Relaxed structures from a DFT study of the threading edge (a-type) dislocation in SiC (P63mc)

They can include metastable forms and reference structures, such as a clean host or a free molecule. Learned potentials proposed many of the starting structures, and made any amorphous part.

A clean dipole's atoms and cell (240 C and 240 Si atoms), relaxed in r2SCAN:
480
Lattice="13.9461 -16.1832 -0.0168 16.7993 16.1832 0.0022 0 0 10.0766" pbc="T T T"
Si 12.068 -13.013 -0.012
Si 15.118 -13.048 -0.013
Si 13.77 -10.363 -0.011
Si 16.851 -10.369 -0.011
Si 10.735 -10.314 -0.012
Si 12.314 -7.708 -0.01
Si 15.36 -7.683 -0.012
Si 18.45 -7.646 -0.014
Si 21.562 -7.622 -0.016
Si 10.783 -5.103 -0.006
Si 4.724 -5.018 -0.004
Si 12.133 -2.402 0.001
Si 3.414 -2.279 0.001
Si 15.093 -2.279 -0.007
Si 18.179 -2.201 -0.01
Si 21.429 -2.009 -0.009
Si 2.341 0.432 -0.001
Si 13.066 0.387 -0.002
Si 16.04 0.476 -0.001
Si 27.025 0.513 0.01
Si 30.031 0.462 -0.008
Si 18.979 0.568 0.016
Si 21.679 1.018 0.047
Si 7.501 2.944 0.016
Si 4.299 3.091 0.003
Si 10.934 3.078 0.001
Si 14.086 3.186 -0.005
Si 17.118 3.248 -0.005
Si 20.047 3.424 0.001
Si 22.988 3.529 -0.001
Si 6.031 5.791 0.008
Si 12.332 5.859 -0.002
Si 15.423 5.923 -0.004
Si 18.446 5.985 -0.004
Si 21.463 6.037 -0.005
Si 24.524 5.992 -0.006
Si 16.906 8.622 -0.003
Si 19.945 8.608 -0.003
Si 23.003 8.554 -0.006
Si 18.509 11.27 -0.001
Si 17.183 13.952 0.002
Si 10.26 0.069 0.057
C 6.302 -2.541 1.847
C 9.991 0.312 1.842
C 22.169 0.815 1.842
C 23.808 0.793 1.828
C 15.139 -13.058 1.876
C 12.072 -13.025 1.871
C 13.776 -10.378 1.876
C 16.866 -10.387 1.883
C 10.74 -10.33 1.868
C 9.278 -7.704 1.865
C 12.313 -7.721 1.872
C 15.358 -7.697 1.879
C 18.453 -7.67 1.882
C 21.561 -7.624 1.883
C 7.747 -5.168 1.853
C 10.772 -5.116 1.869
C 4.72 -5.05 1.874
C 13.765 -5.028 1.876
C 16.817 -4.976 1.878
C 19.932 -4.891 1.876
C 23.096 -4.787 1.884
C 9.193 -2.578 1.851
C 12.069 -2.365 1.88
C 3.416 -2.293 1.886
C 15.056 -2.287 1.883
C 18.136 -2.221 1.886
C 28.038 -2.209 1.878
C 21.345 -2.082 1.888
C 24.823 -2.105 1.878
C 5.385 0.346 1.865
C 2.339 0.427 1.891
C 13.028 0.415 1.877
C 16.068 0.472 1.884
C 26.902 0.517 1.891
C 30.008 0.459 1.879
C 19.132 0.555 1.893
C 7.624 2.891 1.917
C 4.344 3.075 1.901
C 10.933 3.076 1.896
C 14.077 3.17 1.885
C 17.125 3.225 1.879
C 25.902 3.288 1.857
C 20.071 3.355 1.867
C 22.988 3.506 1.86
C 6.063 5.753 1.908
C 9.191 5.751 1.899
C 12.328 5.854 1.895
C 15.421 5.904 1.886
C 18.448 5.952 1.878
C 21.458 6.005 1.869
C 24.525 5.968 1.867
C 23 8.52 1.87
C 10.713 8.584 1.897
C 13.831 8.593 1.89
C 16.907 8.603 1.884
C 19.941 8.584 1.877
C 12.324 11.316 1.889
C 15.448 11.278 1.887
C 18.512 11.254 1.884
C 17.192 13.944 1.891
Si 13.538 -13.952 2.505
Si 12.218 -11.257 2.507
Si 15.288 -11.279 2.507
Si 18.403 -11.309 2.505
Si 10.783 -8.588 2.509
Si 13.828 -8.608 2.509
Si 16.903 -8.589 2.508
Si 20.017 -8.584 2.509
Si 7.735 -8.504 2.511
Si 6.212 -5.95 2.513
Si 9.268 -5.989 2.511
Si 12.288 -5.971 2.511
Si 15.314 -5.912 2.509
Si 18.406 -5.852 2.507
Si 21.538 -5.764 2.506
Si 24.669 -5.744 2.503
Si 7.736 -3.474 2.5
Si 10.679 -3.388 2.511
Si 4.803 -3.318 2.512
Si 13.615 -3.255 2.517
Si 16.653 -3.186 2.512
Si 19.804 -3.084 2.51
Si 26.381 -3.065 2.506
Si 23.091 -2.918 2.521
Si 8.816 -0.897 2.497
Si 6.604 -0.84 2.487
Si 11.655 -0.606 2.529
Si 0.732 -0.471 2.523
Si 3.783 -0.527 2.519
Si 14.647 -0.509 2.52
Si 17.704 -0.445 2.521
Si 28.377 -0.438 2.513
Si 20.85 -0.329 2.538
Si 25.182 -0.332 2.519
Si 5.866 2.088 2.522
Si 9.415 2.083 2.508
Si 2.689 2.199 2.52
Si 12.606 2.206 2.514
Si 15.683 2.263 2.513
Si 18.695 2.336 2.517
Si 27.296 2.29 2.509
Si 24.363 2.501 2.498
Si 21.601 2.551 2.522
Si 7.629 4.787 2.524
Si 10.806 4.894 2.517
Si 13.918 4.972 2.516
Si 16.975 5.01 2.515
Si 25.994 5.032 2.51
Si 19.981 5.101 2.52
Si 22.987 5.189 2.516
Si 9.17 7.62 2.52
Si 12.285 7.677 2.518
Si 15.38 7.696 2.517
Si 18.425 7.708 2.517
Si 21.457 7.719 2.516
Si 19.985 10.32 2.519
Si 13.869 10.397 2.518
Si 16.961 10.376 2.518
Si 18.661 13.019 2.521
Si 15.6 13.056 2.521
C 13.587 -13.96 4.401
C 12.236 -11.266 4.401
C 15.306 -11.287 4.403
C 18.418 -11.317 4.407
C 10.787 -8.595 4.396
C 13.83 -8.615 4.401
C 16.905 -8.597 4.406
C 20.018 -8.589 4.412
C 7.731 -8.516 4.392
C 6.209 -5.969 4.39
C 9.266 -6.007 4.39
C 12.276 -5.975 4.395
C 15.301 -5.922 4.403
C 18.395 -5.863 4.41
C 21.536 -5.767 4.413
C 24.669 -5.744 4.41
C 7.732 -3.524 4.367
C 10.64 -3.388 4.376
C 4.837 -3.32 4.385
C 13.57 -3.269 4.396
C 16.611 -3.201 4.408
C 19.771 -3.1 4.417
C 26.41 -3.075 4.409
C 23.085 -2.877 4.419
C 6.899 -0.851 4.38
C 8.53 -0.888 4.381
C 11.492 -0.605 4.395
C 0.817 -0.482 4.415
C 3.913 -0.542 4.417
C 14.547 -0.524 4.407
C 17.593 -0.467 4.402
C 28.476 -0.452 4.397
C 20.653 -0.367 4.395
C 25.372 -0.361 4.387
C 5.919 2.093 4.427
C 9.363 2.062 4.432
C 2.738 2.193 4.421
C 12.554 2.188 4.415
C 15.631 2.245 4.41
C 18.643 2.311 4.406
C 27.346 2.278 4.4
C 21.543 2.51 4.389
C 24.42 2.487 4.381
C 7.631 4.786 4.429
C 10.794 4.88 4.42
C 13.901 4.957 4.414
C 16.959 4.993 4.41
C 26.008 5.026 4.399
C 19.964 5.083 4.402
C 22.983 5.159 4.387
C 9.172 7.609 4.427
C 12.281 7.67 4.42
C 15.378 7.685 4.414
C 18.424 7.7 4.405
C 21.454 7.703 4.396
C 19.998 10.314 4.4
C 13.88 10.388 4.42
C 16.975 10.366 4.411
C 15.638 13.045 4.416
C 18.7 13.006 4.408
Si 15.174 -13.07 5.026
Si 12.11 -13.036 5.029
Si 13.788 -10.386 5.027
Si 16.876 -10.398 5.024
Si 10.751 -10.335 5.029
Si 9.274 -7.717 5.031
Si 12.308 -7.725 5.028
Si 15.355 -7.707 5.026
Si 18.447 -7.68 5.025
Si 21.562 -7.633 5.024
Si 7.743 -5.186 5.036
Si 10.747 -5.117 5.025
Si 4.742 -5.046 5.029
Si 13.744 -5.04 5.026
Si 16.797 -4.988 5.027
Si 19.917 -4.904 5.03
Si 23.096 -4.787 5.023
Si 9.119 -2.566 5.01
Si 6.368 -2.526 5.014
Si 12.003 -2.376 5.018
Si 3.474 -2.306 5.032
Si 14.998 -2.302 5.027
Si 18.08 -2.234 5.031
Si 28.089 -2.214 5.023
Si 24.881 -2.1 5.04
Si 5.605 0.3 5.049
Si 2.445 0.413 5.042
Si 12.914 0.392 5.036
Si 30.094 0.449 5.026
Si 15.976 0.453 5.034
Si 18.993 0.531 5.035
Si 27.035 0.505 5.022
Si 7.621 2.919 5.026
Si 4.372 3.06 5.04
Si 10.898 3.054 5.032
Si 14.041 3.153 5.033
Si 17.089 3.206 5.036
Si 20.039 3.337 5.038
Si 25.935 3.281 5.035
Si 22.989 3.443 5.017
Si 6.063 5.747 5.037
Si 9.19 5.749 5.04
Si 12.319 5.842 5.033
Si 15.411 5.892 5.034
Si 18.441 5.944 5.035
Si 24.521 5.947 5.032
Si 21.459 5.983 5.034
Si 22.997 8.509 5.033
Si 10.715 8.579 5.037
Si 13.835 8.586 5.036
Si 16.913 8.596 5.035
Si 19.95 8.578 5.035
Si 18.534 11.245 5.036
Si 12.341 11.311 5.04
Si 15.469 11.271 5.038
Si 17.246 13.936 5.039
Si 21.28 -2.091 5.052
Si 9.77 0.258 5.1
Si 21.831 0.808 5.139
Si 24.137 0.784 5.107
C 15.156 -13.054 6.916
C 12.102 -13.022 6.915
C 13.785 -10.37 6.914
C 16.865 -10.378 6.917
C 10.746 -10.321 6.911
C 9.275 -7.685 6.907
C 12.317 -7.714 6.91
C 15.362 -7.691 6.916
C 18.453 -7.662 6.921
C 21.562 -7.634 6.922
C 7.748 -5.129 6.909
C 10.78 -5.112 6.901
C 4.732 -5.021 6.905
C 13.771 -5.031 6.91
C 16.823 -4.966 6.92
C 19.947 -4.878 6.93
C 23.105 -4.806 6.922
C 9.219 -2.595 6.87
C 6.339 -2.482 6.883
C 12.079 -2.394 6.893
C 3.448 -2.295 6.912
C 15.049 -2.29 6.912
C 18.15 -2.208 6.922
C 28.057 -2.209 6.913
C 21.416 -2.052 6.933
C 24.818 -2.085 6.925
C 9.97 0.136 6.919
C 5.519 0.319 6.933
C 2.415 0.422 6.931
C 12.957 0.4 6.923
C 15.969 0.464 6.919
C 18.909 0.55 6.914
C 27.104 0.503 6.905
C 30.099 0.453 6.913
C 7.558 2.953 6.924
C 4.331 3.088 6.937
C 10.916 3.059 6.931
C 14.053 3.172 6.926
C 17.089 3.23 6.925
C 25.921 3.276 6.917
C 20.037 3.367 6.915
C 22.985 3.484 6.878
C 9.183 5.734 6.941
C 6.046 5.768 6.936
C 12.324 5.849 6.928
C 15.413 5.911 6.924
C 18.441 5.968 6.917
C 21.46 6.017 6.906
C 24.521 5.978 6.905
C 23 8.543 6.908
C 10.713 8.572 6.936
C 13.83 8.595 6.93
C 16.909 8.612 6.922
C 19.948 8.601 6.913
C 12.321 11.32 6.938
C 15.455 11.282 6.928
C 18.524 11.26 6.919
C 17.221 13.941 6.924
C 24.268 0.696 6.955
C 21.655 0.76 6.969
Si 14.889 -14.828 7.545
Si 16.753 -12.168 7.547
Si 10.653 -12.069 7.549
Si 13.663 -12.14 7.547
Si 12.284 -9.466 7.548
Si 15.335 -9.476 7.546
Si 18.439 -9.482 7.547
Si 9.258 -9.407 7.549
Si 10.801 -6.842 7.548
Si 13.825 -6.804 7.545
Si 16.888 -6.768 7.545
Si 19.994 -6.714 7.545
Si 23.105 -6.666 7.539
Si 12.231 -4.155 7.537
Si 15.245 -4.081 7.542
Si 18.332 -4.011 7.539
Si 21.504 -3.887 7.529
Si 24.714 -3.903 7.529
Si 10.534 -1.525 7.509
Si 13.457 -1.382 7.535
Si 16.49 -1.313 7.541
Si 19.64 -1.175 7.534
Si 26.559 -1.244 7.534
Si 23.201 -0.952 7.497
Si 11.259 1.258 7.528
Si 14.378 1.382 7.541
Si 17.37 1.444 7.549
Si 28.655 1.388 7.547
Si 22.969 1.786 7.54
Si 21.487 4.303 7.545
Si 24.494 4.26 7.545
Si 7.744 -6.842 7.552
Si 9.26 -4.297 7.554
Si 6.268 -4.224 7.558
Si 5.011 -1.438 7.563
Si 2.014 -1.348 7.557
Si 4.039 1.312 7.574
Si 25.752 1.517 7.562
Si 20.218 1.621 7.551
Si 5.974 3.946 7.578
Si 9.218 3.853 7.57
Si 12.429 4.038 7.553
Si 15.529 4.125 7.552
Si 18.522 4.217 7.551
Si 7.619 6.688 7.561
Si 10.729 6.718 7.556
Si 13.849 6.791 7.554
Si 16.915 6.844 7.554
Si 22.996 6.827 7.552
Si 19.943 6.867 7.553
Si 21.49 9.427 7.553
Si 12.276 9.501 7.556
Si 15.382 9.501 7.556
Si 18.448 9.5 7.554
Si 20.081 12.121 7.554
Si 13.934 12.192 7.553
Si 17.033 12.169 7.555
Si 15.748 14.868 7.558
Si 7.825 -1.823 7.676
Si 7.06 1.262 7.689
C 14.826 -14.816 9.438
C 16.727 -12.157 9.448
C 10.634 -12.059 9.429
C 13.636 -12.129 9.439
C 12.277 -9.459 9.435
C 15.325 -9.467 9.443
C 9.259 -9.396 9.427
C 7.747 -6.832 9.429
C 10.806 -6.835 9.431
C 13.829 -6.795 9.44
C 16.891 -6.754 9.445
C 19.999 -6.699 9.448
C 23.103 -6.652 9.448
C 9.274 -4.278 9.43
C 6.252 -4.214 9.433
C 12.252 -4.151 9.435
C 15.265 -4.066 9.442
C 18.347 -3.999 9.444
C 21.514 -3.86 9.444
C 24.711 -3.912 9.44
C 7.801 -1.68 9.412
C 10.616 -1.564 9.422
C 4.958 -1.414 9.441
C 13.519 -1.372 9.44
C 1.959 -1.338 9.45
C 16.545 -1.301 9.446
C 26.521 -1.248 9.445
C 23.264 -1.04 9.444
C 6.973 1.29 9.437
C 11.336 1.311 9.425
C 14.434 1.409 9.439
C 28.599 1.404 9.442
C 17.412 1.472 9.443
C 25.707 1.538 9.437
C 20.191 1.699 9.431
C 22.984 1.874 9.357
C 15.55 4.14 9.448
C 18.525 4.243 9.435
C 21.486 4.333 9.421
C 24.499 4.288 9.417
C 22.999 6.837 9.432
C 16.915 6.856 9.445
C 19.94 6.878 9.436
C 21.485 9.429 9.438
C 18.44 9.509 9.445
C 20.064 12.132 9.447
C 18.43 -9.462 9.451
C 19.668 -1.172 9.451
C 3.961 1.316 9.458
C 9.209 3.841 9.473
C 5.96 3.986 9.486
C 12.447 4.048 9.458
C 7.618 6.701 9.468
C 10.728 6.724 9.463
C 13.852 6.799 9.454
C 12.271 9.503 9.458
C 15.373 9.507 9.451
C 13.915 12.195 9.454
C 17.009 12.177 9.451
C 15.697 14.874 9.457
Si 24.152 0.714 10.031
Si 9.275 -7.676 10.066
Si 7.749 -5.109 10.061
Si 13.785 -5.023 10.066
Si 16.834 -4.953 10.063
Si 19.957 -4.856 10.056
Si 23.106 -4.795 10.059
Si 6.331 -2.458 10.06
Si 9.198 -2.544 10.065
Si 28.025 -2.204 10.061
Si 24.82 -2.099 10.051
Si 5.45 0.35 10.056
Si 25.895 3.291 10.064
Si 9.18 5.744 10.074
Si 10.712 8.582 10.075
Si 13.828 8.602 10.073
Si 12.315 11.325 10.07
Si 15.441 11.29 10.074

A clean dipole's atoms and cell (240 C and 240 Si atoms), relaxed in r2SCAN:
480
Lattice="15.1693 -16.1091 -0.0057 15.5572 16.1091 -0.0122 0 0 10.0766" pbc="T T T"
Si 15.699 -13.873 -0.003
Si 11.102 -11.17 -0.002
Si 14.169 -11.198 -0.003
Si 17.245 -11.199 -0.004
Si 9.578 -8.484 -0.001
Si 12.641 -8.517 -0.004
Si 15.703 -8.534 -0.005
Si 18.786 -8.52 -0.007
Si 21.862 -8.495 -0.011
Si 8.036 -5.85 -0.001
Si 17.227 -5.88 -0.005
Si 11.117 -5.842 -0.004
Si 14.164 -5.848 -0.008
Si 20.324 -5.823 -0.011
Si 23.397 -5.767 -0.013
Si 6.533 -3.177 0.005
Si 18.713 -3.247 0
Si 3.492 -3.135 0.003
Si 5.121 -0.461 0.005
Si 17.164 -0.504 0.004
Si 2.039 -0.444 0.005
Si 23.689 -0.388 0.011
Si 26.681 -0.432 -0.006
Si 29.707 -0.44 -0.013
Si 3.611 2.232 0.004
Si 6.715 2.212 0.006
Si 15.761 2.247 -0.006
Si 28.189 2.244 -0.014
Si 22.117 2.405 0.012
Si 5.155 4.91 0
Si 23.606 5.008 -0.006
Si 11.27 5.16 0.015
Si 9.735 7.696 -0.006
Si 12.848 7.696 -0.009
Si 14.412 10.328 -0.011
Si 17.472 10.292 -0.012
Si 20.528 10.27 -0.011
Si 15.991 12.99 -0.01
Si 8.221 -0.574 0.054
Si 14.37 -0.605 0.073
Si 20.044 -0.642 0.119
Si 10.707 -0.542 0.062
C 15.684 -13.876 1.887
C 11.085 -11.19 1.887
C 14.161 -11.202 1.886
C 17.239 -11.198 1.885
C 9.566 -8.508 1.887
C 12.637 -8.524 1.884
C 15.706 -8.53 1.884
C 18.786 -8.513 1.882
C 21.859 -8.491 1.879
C 17.24 -5.856 1.882
C 8.042 -5.845 1.888
C 11.115 -5.845 1.884
C 14.176 -5.849 1.88
C 20.33 -5.817 1.88
C 23.407 -5.781 1.878
C 6.543 -3.159 1.894
C 9.596 -3.175 1.884
C 12.649 -3.167 1.868
C 15.705 -3.169 1.874
C 18.764 -3.183 1.882
C 3.491 -3.139 1.893
C 21.882 -3.111 1.877
C 24.986 -3.11 1.866
C 5.075 -0.455 1.893
C 8.103 -0.483 1.94
C 11.111 -0.483 1.905
C 14.171 -0.456 1.875
C 17.233 -0.478 1.878
C 2.016 -0.447 1.893
C 23.496 -0.432 1.887
C 26.603 -0.44 1.878
C 29.676 -0.443 1.875
C 3.591 2.233 1.894
C 6.664 2.231 1.895
C 9.729 2.245 1.856
C 15.794 2.228 1.878
C 18.879 2.211 1.875
C 21.985 2.249 1.888
C 25.081 2.247 1.869
C 28.163 2.236 1.875
C 12.719 2.253 1.863
C 5.145 4.918 1.89
C 8.21 4.936 1.879
C 14.318 4.935 1.873
C 17.39 4.908 1.877
C 20.464 4.91 1.865
C 23.564 4.94 1.878
C 11.262 5 1.895
C 15.898 7.61 1.877
C 18.964 7.593 1.875
C 22.036 7.593 1.873
C 9.751 7.659 1.882
C 12.835 7.655 1.879
C 11.324 10.328 1.878
C 14.408 10.314 1.878
C 17.472 10.289 1.878
C 20.532 10.273 1.878
C 12.91 12.992 1.877
C 15.986 12.984 1.879
C 20.298 -0.498 1.961
Si 14.142 -14.77 2.517
Si 12.619 -12.091 2.517
Si 15.699 -12.094 2.516
Si 18.776 -12.092 2.516
Si 11.095 -9.409 2.517
Si 14.169 -9.422 2.516
Si 17.248 -9.415 2.514
Si 20.325 -9.404 2.512
Si 15.706 -6.751 2.514
Si 6.502 -6.734 2.519
Si 9.576 -6.731 2.518
Si 12.642 -6.744 2.515
Si 18.792 -6.73 2.512
Si 21.873 -6.702 2.508
Si 5.008 -4.05 2.525
Si 8.062 -4.064 2.523
Si 11.119 -4.067 2.517
Si 14.171 -4.069 2.511
Si 17.236 -4.08 2.517
Si 20.336 -4.031 2.509
Si 23.431 -3.998 2.504
Si 26.526 -4.002 2.501
Si 3.537 -1.352 2.524
Si 6.576 -1.371 2.539
Si 12.634 -1.391 2.489
Si 15.723 -1.394 2.526
Si 18.747 -1.408 2.526
Si 21.915 -1.335 2.505
Si 25.047 -1.336 2.498
Si 28.132 -1.338 2.505
Si 2.048 1.336 2.523
Si 5.12 1.33 2.525
Si 8.188 1.325 2.518
Si 11.206 1.317 2.518
Si 17.32 1.319 2.509
Si 20.414 1.327 2.504
Si 26.618 1.346 2.502
Si 14.236 1.357 2.506
Si 23.532 1.357 2.498
Si 6.679 4.02 2.519
Si 9.739 4.046 2.509
Si 15.839 4.023 2.509
Si 18.921 4.006 2.503
Si 22.009 4.048 2.498
Si 25.096 4.033 2.502
Si 12.772 4.053 2.508
Si 8.226 6.727 2.513
Si 14.351 6.726 2.507
Si 17.422 6.699 2.507
Si 20.494 6.696 2.503
Si 23.578 6.718 2.506
Si 11.287 6.776 2.518
Si 9.776 9.439 2.512
Si 12.86 9.433 2.51
Si 15.929 9.398 2.508
Si 18.994 9.38 2.508
Si 14.442 12.094 2.509
Si 17.509 12.075 2.51
Si 16.033 14.767 2.511
Si 9.607 -1.4 2.56
C 14.144 -14.771 4.413
C 12.62 -12.093 4.412
C 15.701 -12.096 4.412
C 18.778 -12.094 4.411
C 11.097 -9.412 4.411
C 14.17 -9.425 4.409
C 17.251 -9.417 4.41
C 20.329 -9.406 4.409
C 15.708 -6.756 4.405
C 6.507 -6.736 4.412
C 9.58 -6.732 4.409
C 12.645 -6.749 4.407
C 18.796 -6.729 4.409
C 21.877 -6.703 4.406
C 5.014 -4.055 4.417
C 8.07 -4.066 4.415
C 11.13 -4.071 4.406
C 14.179 -4.075 4.401
C 17.232 -4.082 4.403
C 20.342 -4.026 4.41
C 23.434 -3.995 4.405
C 26.531 -4.002 4.398
C 3.545 -1.356 4.421
C 6.59 -1.376 4.423
C 9.636 -1.408 4.416
C 12.678 -1.398 4.359
C 15.703 -1.385 4.391
C 18.738 -1.411 4.37
C 21.927 -1.32 4.432
C 25.064 -1.338 4.374
C 28.143 -1.34 4.393
C 2.052 1.334 4.42
C 5.127 1.327 4.423
C 8.207 1.328 4.43
C 11.224 1.307 4.401
C 14.243 1.329 4.406
C 17.328 1.31 4.408
C 20.436 1.324 4.432
C 26.621 1.345 4.4
C 23.541 1.359 4.392
C 6.683 4.017 4.417
C 9.746 4.036 4.403
C 12.778 4.041 4.4
C 15.844 4.012 4.405
C 18.928 3.999 4.405
C 25.099 4.031 4.4
C 22.018 4.058 4.373
C 8.231 6.722 4.411
C 14.354 6.719 4.405
C 17.426 6.692 4.403
C 20.498 6.694 4.4
C 23.583 6.722 4.393
C 11.292 6.775 4.397
C 9.78 9.439 4.406
C 12.864 9.431 4.402
C 15.933 9.392 4.404
C 18.997 9.375 4.403
C 14.448 12.091 4.403
C 17.514 12.07 4.405
C 16.04 14.763 4.404
Si 15.69 -13.878 5.036
Si 11.089 -11.189 5.035
Si 14.165 -11.204 5.034
Si 17.244 -11.201 5.034
Si 9.569 -8.503 5.033
Si 12.639 -8.526 5.033
Si 15.708 -8.534 5.032
Si 18.79 -8.517 5.031
Si 21.865 -8.496 5.029
Si 14.177 -5.856 5.03
Si 17.24 -5.863 5.029
Si 8.047 -5.842 5.037
Si 11.118 -5.845 5.033
Si 20.334 -5.82 5.031
Si 23.412 -5.783 5.024
Si 6.554 -3.158 5.047
Si 9.605 -3.177 5.047
Si 12.654 -3.166 5.027
Si 15.701 -3.174 5.028
Si 18.762 -3.187 5.025
Si 3.5 -3.142 5.042
Si 21.888 -3.113 5.034
Si 24.997 -3.109 5.023
Si 2.026 -0.451 5.043
Si 8.154 -0.476 5.048
Si 11.171 -0.496 5.005
Si 14.163 -0.473 5.035
Si 17.228 -0.485 5.022
Si 20.29 -0.506 4.953
Si 23.546 -0.432 4.988
Si 26.62 -0.443 5.01
Si 29.687 -0.446 5.021
Si 3.598 2.229 5.043
Si 6.675 2.224 5.045
Si 15.789 2.221 5.028
Si 18.883 2.21 5.032
Si 28.17 2.235 5.023
Si 22.013 2.287 4.986
Si 25.092 2.251 5.019
Si 5.151 4.913 5.038
Si 8.219 4.927 5.039
Si 14.317 4.929 5.03
Si 17.393 4.904 5.024
Si 20.474 4.913 5.023
Si 11.267 4.99 5.002
Si 23.571 4.951 5.01
Si 15.901 7.606 5.026
Si 18.969 7.592 5.024
Si 22.041 7.597 5.022
Si 9.757 7.655 5.028
Si 12.838 7.651 5.025
Si 11.331 10.326 5.027
Si 14.413 10.31 5.026
Si 17.477 10.285 5.027
Si 20.538 10.273 5.026
Si 12.92 12.989 5.025
Si 15.995 12.98 5.028
Si 5.09 -0.46 5.054
Si 9.747 2.242 5.067
Si 12.717 2.247 5.054
C 19.813 -0.77 6.733
C 11.173 -0.577 6.828
C 23.817 -0.431 6.835
C 22.15 2.536 6.831
C 15.699 -13.875 6.926
C 11.1 -11.176 6.925
C 14.169 -11.202 6.923
C 17.246 -11.2 6.924
C 9.584 -8.474 6.919
C 12.641 -8.522 6.922
C 15.703 -8.542 6.92
C 18.788 -8.52 6.922
C 21.864 -8.496 6.92
C 14.17 -5.861 6.917
C 17.22 -5.893 6.916
C 8.043 -5.846 6.925
C 11.12 -5.844 6.919
C 20.328 -5.822 6.923
C 23.402 -5.766 6.913
C 18.691 -3.272 6.911
C 6.543 -3.181 6.931
C 9.605 -3.195 6.927
C 12.637 -3.183 6.919
C 15.676 -3.194 6.916
C 3.498 -3.14 6.931
C 21.861 -3.082 6.93
C 24.988 -3.093 6.915
C 8.035 -0.586 6.88
C 5.099 -0.455 6.944
C 14.172 -0.536 6.87
C 17.096 -0.488 6.911
C 2.039 -0.447 6.932
C 26.73 -0.447 6.894
C 29.722 -0.444 6.909
C 3.608 2.233 6.933
C 6.702 2.224 6.935
C 15.758 2.226 6.921
C 18.88 2.186 6.928
C 28.186 2.241 6.914
C 9.878 2.331 6.948
C 12.615 2.342 6.932
C 25.118 2.269 6.922
C 5.154 4.912 6.928
C 8.231 4.921 6.932
C 14.306 4.933 6.923
C 17.389 4.902 6.914
C 20.475 4.907 6.915
C 11.269 5.148 6.876
C 23.621 5.053 6.894
C 15.899 7.608 6.917
C 18.965 7.589 6.914
C 22.038 7.604 6.91
C 9.742 7.693 6.914
C 12.846 7.69 6.911
C 11.325 10.341 6.916
C 14.415 10.322 6.914
C 17.475 10.287 6.917
C 20.531 10.268 6.914
C 12.924 12.991 6.914
C 15.997 12.985 6.916
Si 17.234 -7.656 7.55
Si 20.326 -7.614 7.549
Si 23.381 -7.549 7.545
Si 15.697 -4.971 7.541
Si 18.739 -5.013 7.548
Si 12.644 -4.948 7.545
Si 24.957 -4.876 7.54
Si 17.186 -2.291 7.537
Si 14.137 -2.246 7.514
Si 23.455 -2.163 7.55
Si 26.57 -2.22 7.54
Si 15.579 0.431 7.516
Si 18.593 0.395 7.544
Si 25.279 0.455 7.544
Si 28.222 0.457 7.544
Si 22.817 0.961 7.467
Si 14.211 3.118 7.549
Si 17.331 3.116 7.547
Si 20.48 3.108 7.548
Si 26.669 3.158 7.55
Si 23.65 3.343 7.542
Si 11.248 3.463 7.525
Si 15.86 5.815 7.543
Si 18.938 5.802 7.54
Si 22.026 5.832 7.54
Si 9.718 5.926 7.546
Si 12.825 5.929 7.542
Si 25.15 5.884 7.543
Si 14.389 8.548 7.545
Si 17.444 8.5 7.545
Si 20.505 8.491 7.543
Si 11.3 8.564 7.547
Si 12.883 11.215 7.546
Si 15.959 11.205 7.546
Si 19.017 11.184 7.547
Si 14.475 13.885 7.547
Si 17.541 13.879 7.549
Si 14.169 -12.978 7.556
Si 17.243 -12.982 7.555
Si 12.642 -10.297 7.555
Si 15.706 -10.315 7.553
Si 18.787 -10.306 7.552
Si 8.03 -7.617 7.554
Si 11.118 -7.607 7.552
Si 14.175 -7.636 7.55
Si 6.515 -4.952 7.56
Si 9.586 -4.96 7.552
Si 21.866 -4.89 7.551
Si 20.192 -2.403 7.552
Si 8.096 -2.293 7.562
Si 5.045 -2.246 7.563
Si 11.115 -2.248 7.551
Si 21.042 -0.031 7.633
Si 3.581 0.448 7.565
Si 6.681 0.438 7.576
Si 0.522 0.451 7.562
Si 11.273 1.042 7.563
Si 5.163 3.123 7.561
Si 8.278 3.088 7.562
Si 6.692 5.813 7.553
C 21.293 0.109 9.303
C 22.545 0.808 9.347
C 12.642 -10.294 9.45
C 15.705 -10.311 9.449
C 18.785 -10.304 9.448
C 17.234 -7.65 9.446
C 11.118 -7.61 9.448
C 14.174 -7.627 9.447
C 20.321 -7.611 9.445
C 23.372 -7.541 9.44
C 9.579 -4.978 9.448
C 15.698 -4.963 9.44
C 18.746 -5.003 9.442
C 12.641 -4.933 9.443
C 21.858 -4.882 9.445
C 24.948 -4.874 9.436
C 11.086 -2.263 9.444
C 14.148 -2.262 9.429
C 17.202 -2.283 9.442
C 23.436 -2.16 9.442
C 26.553 -2.211 9.437
C 15.63 0.46 9.424
C 25.227 0.486 9.437
C 28.204 0.463 9.438
C 11.332 1.01 9.427
C 14.229 3.123 9.441
C 17.335 3.115 9.444
C 20.47 3.096 9.441
C 26.669 3.161 9.44
C 23.646 3.287 9.437
C 11.266 3.513 9.422
C 6.69 5.814 9.449
C 15.86 5.819 9.44
C 18.933 5.8 9.437
C 22.022 5.818 9.438
C 9.709 5.942 9.444
C 12.833 5.947 9.44
C 25.145 5.869 9.438
C 17.441 8.502 9.441
C 20.501 8.488 9.439
C 11.295 8.567 9.444
C 14.391 8.558 9.441
C 12.875 11.219 9.442
C 15.954 11.211 9.442
C 19.011 11.187 9.443
C 14.463 13.888 9.443
C 17.532 13.883 9.444
C 14.167 -12.976 9.451
C 17.242 -12.98 9.451
C 8.024 -7.626 9.451
C 6.507 -4.958 9.455
C 20.203 -2.37 9.463
C 8.062 -2.328 9.456
C 5.033 -2.245 9.458
C 3.59 0.449 9.459
C 6.713 0.425 9.47
C 18.631 0.396 9.456
C 0.517 0.455 9.457
C 5.167 3.12 9.459
C 8.276 3.086 9.45
Si 9.948 2.373 10.047
Si 9.58 -3.212 10.069
Si 12.609 -3.152 10.069
Si 15.699 -3.197 10.067
Si 21.857 -3.089 10.059
Si 24.982 -3.092 10.052
Si 18.876 2.193 10.057
Si 25.133 2.281 10.055
Si 12.58 2.368 10.053
Si 8.238 4.93 10.067
Si 14.299 4.947 10.06
Si 17.384 4.91 10.062
Si 20.471 4.908 10.053
Si 15.896 7.615 10.063
Si 18.963 7.591 10.062
Si 22.034 7.598 10.061
Si 11.32 10.343 10.065
Si 12.914 12.996 10.064
